Relaxed crystal structures

Nb36Ga17C18As (P-6m2), relaxed in r2SCAN:
{"group": "P-6m2", "cell": {"a": 9.451, "c": 13.447}, "sites": [["Nb", "2g", 0, 0, 0.3407], ["Nb", "2h", "1/3", "2/3", 0.3415], ["Nb", "2i", "2/3", "1/3", 0.3371], ["Nb", "6n", 0.111, 0.889, 0.161], ["Nb", "6n", 0.4437, 0.5563, 0.1605], ["Nb", "6n", 0.7771, 0.2229, 0.1553], ["Nb", "12o", 0.3343, 0.0013, 0.339], ["Ga", "1a", 0, 0, 0], ["Ga", "1c", "1/3", "2/3", 0], ["Ga", "3k", 0.1122, 0.8878, 0.5], ["Ga", "3k", 0.4461, 0.5539, 0.5], ["Ga", "3k", 0.7762, 0.2238, 0.5], ["Ga", "6l", 0.0152, 0.3393, 0], ["C", "6n", 0.2223, 0.7777, 0.251], ["C", "6n", 0.556, 0.444, 0.2476], ["C", "6n", 0.8882, 0.1118, 0.2493], ["As", "1e", "2/3", "1/3", 0]]}

Nb36Ga17SiC18 (P-6m2), relaxed in r2SCAN:
{"group": "P-6m2", "cell": {"a": 9.419, "c": 13.509}, "sites": [["Nb", "2g", 0, 0, 0.3397], ["Nb", "2h", "1/3", "2/3", 0.3411], ["Nb", "2i", "2/3", "1/3", 0.3386], ["Nb", "6n", 0.1112, 0.8888, 0.1597], ["Nb", "6n", 0.444, 0.556, 0.1604], ["Nb", "6n", 0.7768, 0.2232, 0.1565], ["Nb", "12o", 0.3337, 0.0008, 0.3395], ["Ga", "1a", 0, 0, 0], ["Ga", "1c", "1/3", "2/3", 0], ["Ga", "3k", 0.1112, 0.8888, 0.5], ["Ga", "3k", 0.4456, 0.5544, 0.5], ["Ga", "3k", 0.777, 0.223, 0.5], ["Ga", "6l", 0.0071, 0.3381, 0], ["Si", "1e", "2/3", "1/3", 0], ["C", "6n", 0.2222, 0.7778, 0.2506], ["C", "6n", 0.5559, 0.4441, 0.2486], ["C", "6n", 0.8885, 0.1115, 0.249]]}

Nb36CuGa17C18 (P-6m2), relaxed in r2SCAN:
{"group": "P-6m2", "cell": {"a": 9.412, "c": 13.552}, "sites": [["Nb", "2g", 0, 0, 0.3412], ["Nb", "2h", "1/3", "2/3", 0.3389], ["Nb", "2i", "2/3", "1/3", 0.3395], ["Nb", "6n", 0.1101, 0.8899, 0.1616], ["Nb", "6n", 0.4447, 0.5553, 0.1589], ["Nb", "6n", 0.7779, 0.2221, 0.1597], ["Nb", "12o", 0.0001, 0.334, 0.3401], ["Cu", "1a", 0, 0, 0], ["Ga", "1c", "1/3", "2/3", 0], ["Ga", "1e", "2/3", "1/3", 0], ["Ga", "3k", 0.1117, 0.8883, 0.5], ["Ga", "3k", 0.4436, 0.5564, 0.5], ["Ga", "3k", 0.7772, 0.2228, 0.5], ["Ga", "6l", 0.0014, 0.324, 0], ["C", "6n", 0.222, 0.778, 0.2489], ["C", "6n", 0.5555, 0.4445, 0.2494], ["C", "6n", 0.8885, 0.1115, 0.2509]]}

Nb36PtGa17C18 (P-6m2), relaxed in r2SCAN:
{"group": "P-6m2", "cell": {"a": 9.419, "c": 13.567}, "sites": [["Nb", "2g", 0, 0, 0.3416], ["Nb", "2h", "1/3", "2/3", 0.3384], ["Nb", "2i", "2/3", "1/3", 0.3398], ["Nb", "6n", 0.1102, 0.8898, 0.1641], ["Nb", "6n", 0.4449, 0.5551, 0.1584], ["Nb", "6n", 0.7776, 0.2224, 0.1606], ["Nb", "12o", 0.0004, 0.3347, 0.3405], ["Pt", "1a", 0, 0, 0], ["Ga", "1c", "1/3", "2/3", 0], ["Ga", "1e", "2/3", "1/3", 0], ["Ga", "3k", 0.1119, 0.8881, 0.5], ["Ga", "3k", 0.4432, 0.5568, 0.5], ["Ga", "3k", 0.7769, 0.2231, 0.5], ["Ga", "6l", 0.322, 0.0006, 0], ["C", "6n", 0.2223, 0.7777, 0.249], ["C", "6n", 0.5553, 0.4447, 0.2498], ["C", "6n", 0.8881, 0.1119, 0.2517]]}

Nb36Ga17C18As (P-6m2), relaxed in PBEsol:
{"group": "P-6m2", "cell": {"a": 9.381, "c": 13.383}, "sites": [["Nb", "2g", 0, 0, 0.34], ["Nb", "2h", "1/3", "2/3", 0.3409], ["Nb", "2i", "2/3", "1/3", 0.3375], ["Nb", "6n", 0.1111, 0.8889, 0.1609], ["Nb", "6n", 0.4438, 0.5562, 0.1607], ["Nb", "6n", 0.777, 0.223, 0.1561], ["Nb", "12o", 0.3342, 0.0011, 0.3389], ["Ga", "1a", 0, 0, 0], ["Ga", "1c", "1/3", "2/3", 0], ["Ga", "3k", 0.1119, 0.8881, 0.5], ["Ga", "3k", 0.4457, 0.5543, 0.5], ["Ga", "3k", 0.7766, 0.2234, 0.5], ["Ga", "6l", 0.0132, 0.3389, 0], ["C", "6n", 0.2223, 0.7777, 0.2508], ["C", "6n", 0.556, 0.444, 0.248], ["C", "6n", 0.8882, 0.1118, 0.2492], ["As", "1e", "2/3", "1/3", 0]]}

Nb36Ga17C18P (P-6m2), relaxed in r2SCAN:
{"group": "P-6m2", "cell": {"a": 9.456, "c": 13.394}, "sites": [["Nb", "2g", 0, 0, 0.3404], ["Nb", "2h", "1/3", "2/3", 0.3421], ["Nb", "2i", "2/3", "1/3", 0.3359], ["Nb", "6n", 0.1111, 0.8889, 0.1606], ["Nb", "6n", 0.4434, 0.5566, 0.1605], ["Nb", "6n", 0.776, 0.224, 0.1519], ["Nb", "12o", 0.3346, 0.002, 0.3384], ["Ga", "1a", 0, 0, 0], ["Ga", "1c", "1/3", "2/3", 0], ["Ga", "3k", 0.1121, 0.8879, 0.5], ["Ga", "3k", 0.4469, 0.5531, 0.5], ["Ga", "3k", 0.7755, 0.2245, 0.5], ["Ga", "6l", 0.0166, 0.3413, 0], ["C", "6n", 0.2222, 0.7778, 0.251], ["C", "6n", 0.5562, 0.4438, 0.2462], ["C", "6n", 0.8878, 0.1122, 0.2482], ["P", "1e", "2/3", "1/3", 0]]}

Nb36ZnGa17C18 (P-6m2), relaxed in r2SCAN:
{"group": "P-6m2", "cell": {"a": 9.415, "c": 13.557}, "sites": [["Nb", "2g", 0, 0, 0.3408], ["Nb", "2h", "1/3", "2/3", 0.3397], ["Nb", "2i", "2/3", "1/3", 0.3396], ["Nb", "6n", 0.1109, 0.8891, 0.1613], ["Nb", "6n", 0.4445, 0.5555, 0.1597], ["Nb", "6n", 0.778, 0.222, 0.1597], ["Nb", "12o", 0.3337, 0.0001, 0.3402], ["Zn", "1a", 0, 0, 0], ["Ga", "1c", "1/3", "2/3", 0], ["Ga", "1e", "2/3", "1/3", 0], ["Ga", "3k", 0.1115, 0.8885, 0.5], ["Ga", "3k", 0.4441, 0.5559, 0.5], ["Ga", "3k", 0.7773, 0.2227, 0.5], ["Ga", "6l", 0.0018, 0.3293, 0], ["C", "6n", 0.2222, 0.7778, 0.2498], ["C", "6n", 0.5555, 0.4445, 0.2496], ["C", "6n", 0.8887, 0.1113, 0.2506]]}

Nb36Ga17GeC18 (P-6m2), relaxed in r2SCAN:
{"group": "P-6m2", "cell": {"a": 9.426, "c": 13.516}, "sites": [["Nb", "2g", 0, 0, 0.3402], ["Nb", "2h", "1/3", "2/3", 0.3408], ["Nb", "2i", "2/3", "1/3", 0.3388], ["Nb", "6n", 0.1111, 0.8889, 0.1603], ["Nb", "6n", 0.444, 0.556, 0.1604], ["Nb", "6n", 0.7775, 0.2225, 0.1578], ["Nb", "12o", 0.3337, 0.0006, 0.3396], ["Ga", "1a", 0, 0, 0], ["Ga", "1c", "1/3", "2/3", 0], ["Ga", "3k", 0.1115, 0.8885, 0.5], ["Ga", "3k", 0.4453, 0.5547, 0.5], ["Ga", "3k", 0.7771, 0.2229, 0.5], ["Ga", "6l", 0.0075, 0.3366, 0], ["Ge", "1e", "2/3", "1/3", 0], ["C", "6n", 0.2222, 0.7778, 0.2506], ["C", "6n", 0.5558, 0.4442, 0.2489], ["C", "6n", 0.8886, 0.1114, 0.2496]]}

Nb36PdGa17C18 (P-6m2), relaxed in r2SCAN:
{"group": "P-6m2", "cell": {"a": 9.415, "c": 13.579}, "sites": [["Nb", "2g", 0, 0, 0.342], ["Nb", "2h", "1/3", "2/3", 0.3384], ["Nb", "2i", "2/3", "1/3", 0.3395], ["Nb", "6n", 0.1103, 0.8897, 0.1647], ["Nb", "6n", 0.4449, 0.5551, 0.1585], ["Nb", "6n", 0.7778, 0.2222, 0.1603], ["Nb", "12o", 0.0002, 0.3347, 0.3406], ["Pd", "1a", 0, 0, 0], ["Ga", "1c", "1/3", "2/3", 0], ["Ga", "1e", "2/3", "1/3", 0], ["Ga", "3k", 0.112, 0.888, 0.5], ["Ga", "3k", 0.4431, 0.5569, 0.5], ["Ga", "3k", 0.7767, 0.2233, 0.5], ["Ga", "6l", 0.0009, 0.3204, 0], ["C", "6n", 0.2221, 0.7779, 0.2489], ["C", "6n", 0.5554, 0.4446, 0.2495], ["C", "6n", 0.888, 0.112, 0.2522]]}
